Relaxed structures from a DFT study of Cu on C's site in C (Fd-3m)

They can include metastable forms and reference structures, such as a clean host or a free molecule. Learned potentials proposed many of the starting structures, and made any amorphous part.

A periodic cell (C255Cu, charge -2, net moment 1 μB), relaxed in HSE06:
256
Lattice="-7.0907 7.0907 7.0907 7.0907 -7.0907 7.0907 7.0907 7.0907 -7.0907" pbc="T T T"
C 6.21 4.438 -4.434
C 9.748 4.43 -4.429
C 4.437 6.21 -4.434
C 4.43 9.748 -4.429
C 7.092 3.547 -3.545
C 10.63 3.55 -3.544
C 3.585 3.585 -3.54
C 5.331 5.332 -3.545
C 3.546 7.093 -3.545
C 3.549 10.63 -3.544
C 2.702 2.703 -2.68
C 6.207 2.661 -2.66
C 9.746 2.661 -2.658
C 7.976 4.434 -2.659
C 4.455 4.455 -2.663
C 2.66 6.207 -2.66
C 6.211 6.212 -2.66
C 4.433 7.977 -2.659
C 2.66 9.747 -2.658
C 10.63 1.775 -1.772
C 5.323 3.55 -1.774
C 8.861 3.547 -1.772
C 3.549 5.324 -1.774
C 7.092 5.321 -1.772
C 5.32 7.092 -1.772
C 3.546 8.861 -1.772
C 1.774 10.631 -1.772
C 9.747 0.887 -0.887
C 4.434 2.657 -0.89
C 7.975 2.656 -0.89
C 11.508 2.668 -0.883
C 2.656 4.435 -0.889
C 6.205 4.43 -0.888
C 4.43 6.206 -0.888
C 2.655 7.976 -0.89
C 0.887 9.747 -0.887
C 2.668 11.508 -0.883
C 3.573 0.001 0.022
C 7.092 0 0
C 10.632 0.002 0.001
C 1.766 1.767 -0.015
C 5.321 1.771 0.001
C 8.861 1.772 0
C 12.38 1.772 0.022
C 3.542 3.543 -0.005
C 7.091 3.537 -0.007
C 10.627 3.55 0.003
C 0 3.574 0.022
C 1.77 5.322 0.001
C 5.315 5.316 -0.003
C 8.859 5.319 0.003
C 0 7.092 0
C 3.537 7.092 -0.007
C 7.089 7.09 0.004
C 1.772 8.862 0
C 5.318 8.86 0.003
C 0.001 10.632 0.001
C 3.549 10.628 0.003
C 1.771 12.381 0.021
C 2.664 -0.892 0.891
C 6.208 -0.886 0.889
C 9.749 -0.882 0.884
C 0.886 0.886 0.876
C 4.446 0.881 0.898
C 7.976 0.886 0.887
C 11.507 0.891 0.898
C -0.893 2.665 0.891
C 2.653 2.654 0.877
C 6.204 2.655 0.884
C 9.745 2.659 0.889
C 0.881 4.447 0.898
C 4.427 4.428 0.883
C 7.972 4.417 0.875
C -0.887 6.209 0.889
C 2.654 6.204 0.884
C 6.198 6.199 0.882
C 0.886 7.977 0.887
C 4.416 7.972 0.875
C -0.882 9.75 0.884
C 2.659 9.745 0.889
C 0.891 11.508 0.898
C 3.547 -1.775 1.776
C 7.092 -1.769 1.772
C 10.64 -1.765 1.77
C 1.773 -0.001 1.769
C 5.325 0.001 1.78
C 8.862 0.001 1.773
C 12.409 0.004 1.77
C -0.001 1.773 1.769
C 3.544 1.769 1.77
C 7.091 1.771 1.773
C 10.627 1.772 1.78
C -1.775 3.548 1.776
C 1.769 3.544 1.77
C 5.313 3.537 1.77
C 8.861 3.542 1.772
C 0 5.326 1.78
C 3.537 5.314 1.77
C 7.091 5.29 1.751
C -1.77 7.093 1.772
C 1.771 7.091 1.773
C 5.289 7.091 1.751
C 0.001 8.863 1.773
C 3.541 8.862 1.772
C -1.765 10.64 1.77
C 1.771 10.628 1.78
C 0.003 12.41 1.77
C 7.949 6.176 2.65
C 6.176 7.949 2.65
C 6.206 -2.656 2.663
C 9.759 -2.645 2.656
C 0.887 -0.884 2.656
C 4.432 -0.885 2.661
C 7.978 -0.884 2.66
C -0.885 0.888 2.656
C 2.656 0.885 2.656
C 6.207 0.885 2.663
C 9.746 0.888 2.663
C 0.884 2.657 2.656
C 4.425 2.653 2.657
C 7.975 2.657 2.66
C -0.885 4.433 2.661
C 2.652 4.426 2.657
C 6.194 4.417 2.656
C 9.747 4.429 2.663
C -2.657 6.206 2.663
C 0.884 6.208 2.663
C 4.417 6.195 2.656
C -0.885 7.978 2.66
C 2.656 7.976 2.66
C 0.887 9.746 2.663
C 4.428 9.748 2.663
C -2.645 9.759 2.656
C 6.934 6.934 3.438
C 7.089 -3.538 3.55
C 1.77 -1.77 3.545
C 5.313 -1.767 3.547
C 8.865 -1.768 3.545
C 0.003 0.003 3.544
C 3.542 0.002 3.545
C 7.091 0.001 3.547
C -1.771 1.771 3.545
C 1.769 1.769 3.544
C 5.316 1.771 3.545
C 8.862 1.771 3.547
C 0.001 3.543 3.545
C 3.531 3.531 3.546
C 7.088 3.54 3.545
C -1.768 5.314 3.547
C 1.77 5.316 3.545
C 8.864 5.31 3.55
C -3.538 7.089 3.55
C 0.001 7.092 3.547
C 3.54 7.088 3.545
C -1.768 8.866 3.545
C 1.771 8.862 3.547
C 5.31 8.865 3.55
C 5.278 5.278 3.55
C 7.976 -2.654 4.432
C 4.408 -2.636 4.436
C 2.651 -0.879 4.433
C 6.202 -0.884 4.433
C 0.886 0.886 4.432
C 4.429 0.886 4.432
C 7.976 0.886 4.432
C -0.879 2.651 4.433
C 2.651 2.651 4.431
C 6.202 2.656 4.431
C -2.636 4.408 4.436
C 0.886 4.429 4.432
C 4.408 4.408 4.428
C 7.976 4.427 4.432
C -0.884 6.203 4.433
C 2.656 6.203 4.431
C 6.16 6.161 4.411
C -2.655 7.977 4.432
C 0.886 7.977 4.432
C 4.426 7.977 4.432
C 6.16 -4.388 4.453
C -4.388 6.161 4.453
C 5.278 -3.506 5.313
C 8.864 -3.538 5.314
C 3.531 -1.759 5.318
C 7.088 -1.768 5.319
C 1.769 0.003 5.319
C 5.316 0.002 5.318
C 8.862 0.001 5.316
C 0.003 1.769 5.319
C 3.542 1.771 5.319
C 7.091 1.771 5.316
C -1.759 3.531 5.318
C 1.77 3.543 5.319
C 5.313 3.54 5.317
C -3.506 5.278 5.313
C 0.001 5.316 5.318
C 3.539 5.314 5.317
C 7.089 5.31 5.314
C -1.768 7.088 5.319
C 1.771 7.092 5.316
C 5.31 7.089 5.314
C -3.538 8.865 5.314
C 0.001 8.862 5.316
C 6.934 -5.162 5.425
C -5.162 6.934 5.425
C 6.176 -6.177 6.214
C 7.949 -4.404 6.214
C 2.652 -2.653 6.207
C 6.194 -2.645 6.208
C 0.884 -0.884 6.207
C 4.425 -0.88 6.207
C 7.975 -0.884 6.204
C -0.885 0.885 6.207
C 2.656 0.888 6.207
C 6.207 0.888 6.201
C -2.654 2.653 6.207
C 0.887 2.657 6.208
C 4.432 2.657 6.202
C -0.881 4.426 6.207
C 2.657 4.433 6.202
C 6.206 4.429 6.201
C -6.177 6.176 6.214
C -2.645 6.195 6.208
C 0.887 6.208 6.201
C 4.428 6.206 6.201
C -4.404 7.949 6.214
C -0.885 7.976 6.204
C 5.313 -1.765 7.094
C 3.544 0.004 7.094
C 1.773 1.773 7.095
C 5.325 1.772 7.084
C 0.003 3.544 7.094
C 3.547 3.547 7.087
C -1.765 5.314 7.094
C 1.771 5.326 7.084
C 5.32 5.32 7.086
C 4.427 -2.655 7.98
C 2.653 -0.881 7.987
C 0.886 0.886 7.987
C 4.446 0.891 7.965
C -0.882 2.654 7.987
C 2.664 2.665 7.972
C -2.656 4.428 7.98
C 0.891 4.447 7.965
C 4.435 4.436 7.974
C 6.209 6.21 7.968
C 3.573 1.772 8.842
C 1.771 3.574 8.842
C 3.542 -1.77 8.869
C 1.766 0.006 8.879
C 0.005 1.767 8.879
C -1.771 3.543 8.869
C 2.687 0.914 9.74
C 0.913 2.687 9.74
C 1.928 1.929 10.529
Cu 0.886 0.886 11.523
C 0.005 0.006 14.167

A periodic cell (C255Cu, net moment 3 μB), relaxed in DD-r2SCAN (17.3% exact exchange):
256
Lattice="-7.0916 7.0916 7.0916 7.0916 -7.0916 7.0916 7.0916 7.0916 -7.0916" pbc="T T T"
C 6.202 6.204 -6.202
C 7.087 5.321 -5.318
C 5.317 7.091 -5.316
C 6.203 4.432 -4.431
C 4.431 6.205 -4.43
C 3.547 3.546 -3.545
C 7.089 3.546 -3.546
C 5.318 5.319 -3.545
C 3.548 7.095 -3.545
C 2.663 2.661 -2.657
C 4.433 4.432 -2.659
C 7.974 4.433 -2.661
C 2.666 6.213 -2.659
C 6.204 6.205 -2.66
C 4.433 7.979 -2.66
C 3.547 1.774 -1.772
C 7.089 1.772 -1.772
C 5.318 3.542 -1.776
C 8.862 3.545 -1.774
C 1.784 3.552 -1.766
C 3.548 5.321 -1.773
C 7.09 5.316 -1.776
C 1.774 7.095 -1.773
C 5.318 7.091 -1.774
C 3.545 8.865 -1.774
C 10.608 1.76 -1.744
C 2.661 0.889 -0.885
C 6.203 0.887 -0.886
C 9.722 0.883 -0.858
C 0.913 2.662 -0.858
C 4.433 2.659 -0.886
C 7.974 2.657 -0.885
C 2.665 4.436 -0.882
C 6.204 4.425 -0.894
C 0.889 6.212 -0.882
C 4.433 6.204 -0.889
C 2.657 7.98 -0.889
C -0.002 0.001 0.002
C 3.545 0.004 -0.002
C 7.087 0 0.003
C 10.63 -0.006 0.012
C 1.785 1.775 0.014
C 5.318 1.773 0
C 8.85 1.77 0.014
C 3.548 3.546 0.003
C 7.09 3.542 -0.002
C 0.005 3.552 0.012
C 1.775 5.322 0.003
C 5.32 5.305 -0.013
C -0.001 7.095 0.003
C 3.546 7.093 -0.001
C 1.758 8.867 -0.013
C 2.655 -0.88 0.883
C 6.202 -0.884 0.886
C 9.746 -0.89 0.894
C 0.886 0.889 0.89
C 4.431 0.888 0.887
C 7.969 0.886 0.895
C 11.521 0.885 0.891
C -0.886 2.661 0.891
C 2.666 2.659 0.895
C 6.204 2.658 0.887
C 9.749 2.657 0.89
C 0.889 4.436 0.894
C 4.433 4.429 0.886
C 7.981 4.425 0.883
C -0.887 6.213 0.895
C 2.66 6.207 0.889
C 6.207 6.177 0.859
C 0.882 7.98 0.886
C 4.433 7.98 0.88
C 2.631 9.754 0.859
C 0.878 11.527 0.883
C 5.331 7.064 1.745
C 3.517 8.878 1.745
C 3.539 -1.761 1.767
C 7.089 -1.771 1.775
C 10.636 -1.776 1.777
C 1.769 0.004 1.773
C 5.317 0.002 1.773
C 8.861 0 1.777
C -0.001 1.774 1.775
C 3.548 1.774 1.777
C 7.087 1.772 1.777
C 10.636 1.772 1.775
C -1.773 3.546 1.775
C 1.774 3.546 1.777
C 5.318 3.544 1.773
C 8.866 3.542 1.773
C -0.001 5.321 1.777
C 3.546 5.317 1.775
C 7.097 5.307 1.767
C -1.773 7.095 1.777
C 1.77 7.093 1.775
C -0.003 8.865 1.773
C -1.775 10.634 1.777
C 1.76 10.643 1.767
C 6.202 -2.652 2.662
C 9.753 -2.658 2.662
C 2.631 -2.632 2.657
C 0.878 -0.879 2.66
C 4.429 -0.882 2.658
C 7.978 -0.884 2.662
C -0.889 0.888 2.661
C 2.658 0.888 2.66
C 6.203 0.887 2.661
C 9.75 0.887 2.661
C -2.659 2.658 2.661
C 0.885 2.659 2.661
C 4.433 2.658 2.661
C 7.977 2.658 2.66
C -0.888 4.432 2.661
C 2.657 4.429 2.662
C 6.206 4.428 2.658
C -2.659 6.205 2.66
C 0.882 6.204 2.662
C 4.433 6.198 2.662
C -0.888 7.979 2.661
C 2.651 7.98 2.662
C -2.66 9.749 2.661
C 0.881 9.753 2.658
C 3.517 -3.518 3.533
C 1.758 -1.76 3.544
C 5.318 -1.768 3.546
C 8.877 -1.76 3.549
C -0.005 0.003 3.545
C 3.545 0.002 3.545
C 7.091 0.002 3.547
C -1.774 1.773 3.546
C 1.772 1.773 3.546
C 5.318 1.773 3.546
C 8.863 1.773 3.546
C -3.544 3.542 3.545
C -0.005 3.542 3.547
C 3.545 3.544 3.547
C 7.091 3.544 3.545
C -1.774 5.319 3.546
C 1.758 5.305 3.549
C 5.318 5.314 3.546
C -3.545 7.091 3.545
C -0.003 7.091 3.547
C -1.774 8.864 3.546
C 1.767 8.864 3.546
Cu 5.318 8.864 3.546
C 7.118 -3.518 3.559
C 3.517 7.064 3.559
C 4.433 -2.652 4.431
C 8.005 -2.632 4.436
C 2.657 -0.884 4.43
C 6.206 -0.882 4.434
C 0.885 0.887 4.431
C 4.433 0.887 4.431
C 7.977 0.888 4.432
C -0.889 2.658 4.432
C 2.658 2.658 4.432
C 6.203 2.658 4.431
C 9.75 2.659 4.431
C -2.66 4.432 4.431
C 0.878 4.425 4.433
C 4.429 4.428 4.434
C 7.978 4.429 4.43
C -4.43 6.204 4.43
C -0.889 6.205 4.432
C 2.631 6.177 4.436
C 6.202 6.198 4.431
C -2.66 7.979 4.431
C 0.881 7.976 4.434
C -0.888 9.749 4.431
C 2.651 9.749 4.431
C 6.346 -4.29 4.575
C 4.289 7.836 4.575
C 7.118 -5.306 5.347
C 5.331 -3.518 5.347
C 3.546 -1.771 5.318
C 7.097 -1.761 5.325
C 1.774 0 5.315
C 5.318 0.002 5.319
C -0.001 1.772 5.317
C 3.548 1.772 5.316
C 7.087 1.774 5.316
C -1.775 3.546 5.317
C 1.769 3.542 5.319
C 5.317 3.544 5.319
C 8.861 3.546 5.315
C -3.547 5.321 5.315
C -0.005 5.316 5.319
C 3.539 5.307 5.325
C 7.089 5.317 5.318
C -5.318 7.093 5.318
C -1.775 7.095 5.316
C 1.76 7.086 5.325
C 5.304 7.064 5.347
C 6.202 -6.203 6.213
C 4.433 -4.434 6.213
C 2.66 -2.662 6.203
C 6.207 -2.632 6.233
C 0.889 -0.89 6.199
C 4.433 -0.884 6.207
C -0.886 0.885 6.201
C 2.666 0.886 6.198
C 6.204 0.888 6.206
C -2.662 2.661 6.201
C 0.886 2.657 6.203
C 4.431 2.658 6.206
C 7.969 2.659 6.198
C -4.437 4.436 6.199
C -0.89 4.433 6.203
C 2.655 4.425 6.209
C 6.202 4.429 6.207
C -2.661 6.213 6.198
C 0.878 6.201 6.209
C 4.428 6.177 6.233
C 5.318 -5.319 7.097
C 3.546 -3.547 7.094
C 1.775 -1.776 7.089
C 5.32 -1.76 7.106
C 0.005 -0.006 7.08
C 3.548 0 7.089
C -1.774 1.773 7.087
C 1.785 1.77 7.079
C 5.318 1.773 7.092
C -0.002 3.545 7.09
C 3.545 3.542 7.095
C 7.087 3.546 7.089
C -3.553 3.552 7.08
C -5.323 5.322 7.089
C -1.776 5.332 7.079
C 1.769 5.316 7.095
C 5.315 5.305 7.106
C 4.433 -2.658 7.981
C 2.665 -0.89 7.975
C 0.913 0.883 7.951
C 4.433 0.887 7.979
C -0.89 2.657 7.972
C 2.661 2.657 7.977
C 6.203 2.659 7.979
C 0.883 4.43 7.981
C 4.431 4.425 7.986
C -2.664 4.46 7.951
C 0.027 1.76 8.837
C -1.787 3.574 8.837
C 3.548 -1.776 8.865
C 1.784 -0.006 8.859
C 3.547 1.772 8.865
C 1.773 3.545 8.866
C -0.745 0.744 9.609
C -2.803 2.802 9.609
C 0.913 -0.914 9.748
C 2.663 0.885 9.75
C 2.666 -2.667 9.751
C 0.892 2.657 9.753
C 1.785 -1.786 10.635
C 0.027 -0.028 10.625
C 1.776 1.773 10.638
C 0.892 0.888 11.522
C 0.883 -0.884 13.295

A periodic cell (C255Cu, charge -1, net moment 2 μB), relaxed in DD-r2SCAN (17.3% exact exchange):
256
Lattice="-7.0916 7.0916 7.0916 7.0916 -7.0916 7.0916 7.0916 7.0916 -7.0916" pbc="T T T"
C 7.089 7.091 -7.087
C 6.202 6.2 -6.198
C 7.088 5.32 -5.316
C 5.317 7.09 -5.314
C 6.204 4.43 -4.429
C 4.431 6.204 -4.429
C 6.202 7.979 -4.43
C 3.545 3.545 -3.543
C 7.092 3.545 -3.546
C 5.318 5.317 -3.544
C 3.548 7.094 -3.544
C 5.317 8.865 -3.545
C 2.659 2.66 -2.658
C 4.432 4.431 -2.659
C 7.978 4.432 -2.661
C 2.664 6.212 -2.659
C 6.204 6.205 -2.659
C 4.432 7.979 -2.66
C 3.545 1.775 -1.774
C 7.092 1.773 -1.773
C 5.319 3.543 -1.776
C 8.87 3.541 -1.777
C 1.779 3.55 -1.768
C 3.547 5.321 -1.772
C 7.092 5.316 -1.775
C 1.774 7.095 -1.773
C 5.319 7.092 -1.774
C 3.545 8.866 -1.775
C 10.618 1.742 -1.738
C 2.659 0.89 -0.886
C 6.204 0.889 -0.888
C 9.724 0.883 -0.855
C 13.292 0.879 -0.876
C 0.906 2.658 -0.863
C 4.432 2.66 -0.887
C 7.978 2.657 -0.886
C 11.525 2.652 -0.88
C 2.663 4.435 -0.883
C 6.205 4.426 -0.892
C 0.888 6.21 -0.883
C 4.433 6.205 -0.888
C 2.657 7.981 -0.889
C 3.544 0.007 -0.005
C 7.088 0.002 0.002
C 10.631 -0.012 0.018
C 1.782 1.776 0.012
C 5.318 1.774 -0.001
C 8.85 1.768 0.016
C 12.41 1.769 0.006
C 0.003 3.55 0.01
C 3.547 3.546 0.003
C 7.092 3.543 -0.003
C 10.639 3.542 0.001
C 1.775 5.322 0.004
C 5.32 5.308 -0.011
C 0 7.095 0.004
C 3.548 7.095 0
C 1.758 8.869 -0.015
C 2.655 -0.877 0.882
C 6.202 -0.879 0.882
C 9.746 -0.892 0.897
C 0.886 0.888 0.891
C 4.431 0.89 0.885
C 7.969 0.888 0.896
C 11.521 0.883 0.893
C -0.887 2.659 0.891
C 2.664 2.659 0.893
C 6.204 2.659 0.887
C 9.749 2.657 0.89
C 0.888 4.435 0.892
C 4.433 4.43 0.886
C 7.98 4.427 0.884
C -0.887 6.212 0.893
C 2.663 6.208 0.89
C 6.204 6.183 0.865
C 0.886 7.981 0.887
C 4.433 7.985 0.881
C -0.887 9.748 0.889
C 2.633 9.754 0.856
C 0.88 11.527 0.884
C 3.527 8.896 1.739
C 3.54 -1.756 1.762
C 7.089 -1.768 1.773
C 10.636 -1.779 1.78
C 1.769 0.005 1.773
C 5.317 0.004 1.772
C 8.861 0 1.778
C -0.001 1.773 1.775
C 3.548 1.775 1.776
C 7.087 1.772 1.777
C 10.636 1.772 1.776
C -1.773 3.546 1.775
C 1.774 3.546 1.776
C 5.319 3.545 1.773
C 8.866 3.543 1.774
C 0 5.322 1.776
C 3.548 5.318 1.777
C 7.095 5.31 1.769
C -1.773 7.095 1.776
C 1.778 7.096 1.778
C 5.331 7.072 1.754
C 0 8.865 1.774
C -1.775 10.629 1.781
C 1.763 10.645 1.766
C 9.751 -2.66 2.663
C 2.633 -2.628 2.657
C 6.2 -2.649 2.652
C 0.877 -0.878 2.661
C 4.429 -0.88 2.656
C 7.978 -0.883 2.661
C 2.658 0.888 2.66
C 6.202 0.888 2.661
C 9.75 0.887 2.662
C -2.659 2.658 2.661
C 0.885 2.659 2.661
C 4.432 2.659 2.661
C 7.976 2.658 2.66
C -0.888 4.433 2.66
C 2.657 4.429 2.662
C 6.205 4.429 2.66
C -2.66 6.206 2.659
C 0.886 6.205 2.662
C 4.433 6.199 2.667
C 7.998 6.182 2.661
C -0.886 7.979 2.661
C 2.667 7.985 2.667
C -2.66 9.747 2.663
C 0.886 9.752 2.659
C 3.527 -3.512 3.515
C 1.758 -1.757 3.542
C 5.318 -1.768 3.543
C 8.874 -1.761 3.549
C -0.005 0.004 3.546
C 3.545 0.002 3.545
C 7.09 0.002 3.547
C 1.772 1.773 3.546
C 5.317 1.773 3.546
C 8.863 1.773 3.546
C -3.544 3.543 3.545
C -0.005 3.542 3.547
C 3.545 3.543 3.548
C 7.09 3.544 3.546
C -1.774 5.32 3.545
C 5.318 5.314 3.55
C 8.874 5.307 3.543
C 0 7.092 3.546
C 7.108 7.069 3.535
C -1.773 8.865 3.546
C 1.777 8.864 3.546
Cu 5.227 8.864 3.547
C 7.109 -3.523 3.557
C 1.758 5.303 3.551
C 3.527 7.057 3.578
C 4.433 -2.653 4.426
C 7.998 -2.636 4.431
C 2.657 -0.883 4.43
C 6.205 -0.883 4.433
C 0.885 0.887 4.432
C 4.432 0.887 4.432
C 7.977 0.888 4.432
C -0.89 2.658 4.431
C 2.658 2.658 4.433
C 6.202 2.658 4.432
C 9.75 2.659 4.431
C -2.66 4.434 4.43
C 0.877 4.424 4.432
C 4.429 4.426 4.437
C 7.978 4.429 4.431
C -0.887 6.207 4.43
C 2.632 6.174 4.436
C 6.2 6.195 4.44
C -2.66 7.982 4.429
C 0.886 7.977 4.434
C -0.886 9.75 4.431
C 2.667 9.744 4.426
C 6.327 -4.316 4.548
C 4.319 7.803 4.608
C 7.108 -5.308 5.342
C 5.331 -3.526 5.339
C 3.548 -1.772 5.316
C 7.095 -1.764 5.323
C 1.774 0 5.316
C 5.319 0.001 5.319
C -0.001 1.772 5.317
C 3.548 1.771 5.317
C 7.087 1.773 5.315
C -1.775 3.548 5.315
C 1.769 3.541 5.319
C 5.317 3.542 5.321
C 8.861 3.546 5.314
C -3.548 5.324 5.312
C -0.004 5.317 5.317
C 3.54 5.301 5.331
C 7.089 5.314 5.32
C -1.775 7.1 5.311
C 1.763 7.084 5.326
C 5.296 7.036 5.375
C 2.663 -2.663 6.202
C 6.204 -2.638 6.227
C 0.888 -0.889 6.2
C 4.433 -0.884 6.206
C -0.887 0.886 6.202
C 2.664 0.886 6.199
C 6.204 0.887 6.206
C -2.662 2.663 6.199
C 0.886 2.658 6.202
C 4.431 2.656 6.207
C 7.969 2.658 6.197
C -4.437 4.437 6.196
C -0.89 4.438 6.198
C 2.655 4.423 6.211
C 6.202 4.425 6.211
C -2.66 6.221 6.19
C 0.88 6.202 6.208
C 7.974 6.206 6.205
C 4.435 6.159 6.251
C 1.775 -1.776 7.089
C 5.32 -1.762 7.103
C 0.003 -0.004 7.083
C 3.547 0 7.09
C -1.773 1.776 7.087
C 1.782 1.77 7.08
C 5.318 1.771 7.093
C -0.003 3.546 7.087
C 3.544 3.539 7.098
C 7.088 3.544 7.091
C -3.552 3.558 7.075
C -5.323 5.322 7.088
C -1.778 5.345 7.066
C 1.769 5.315 7.096
C 5.314 5.293 7.118
C -2.657 4.478 7.933
C 4.433 -2.659 7.981
C 2.663 -0.889 7.976
C 0.906 0.888 7.955
C 4.432 0.886 7.979
C -0.891 2.667 7.968
C 2.659 2.656 7.979
C 0.883 4.431 7.98
C 4.432 4.417 7.994
C 0.017 1.762 8.842
C -1.795 3.601 8.81
C 3.547 -1.775 8.865
C 1.779 -0.004 8.861
C 3.545 1.771 8.866
C 1.77 3.544 8.867
C -0.765 0.771 9.635
C -2.771 2.834 9.577
C 2.664 -2.666 9.751
C 2.659 0.885 9.75
C 0.886 2.658 9.753
C 3.545 0.001 10.636
C 1.771 1.773 10.638
C 2.659 -0.886 11.521
C 0.886 0.888 11.523
C 1.77 0.002 12.409
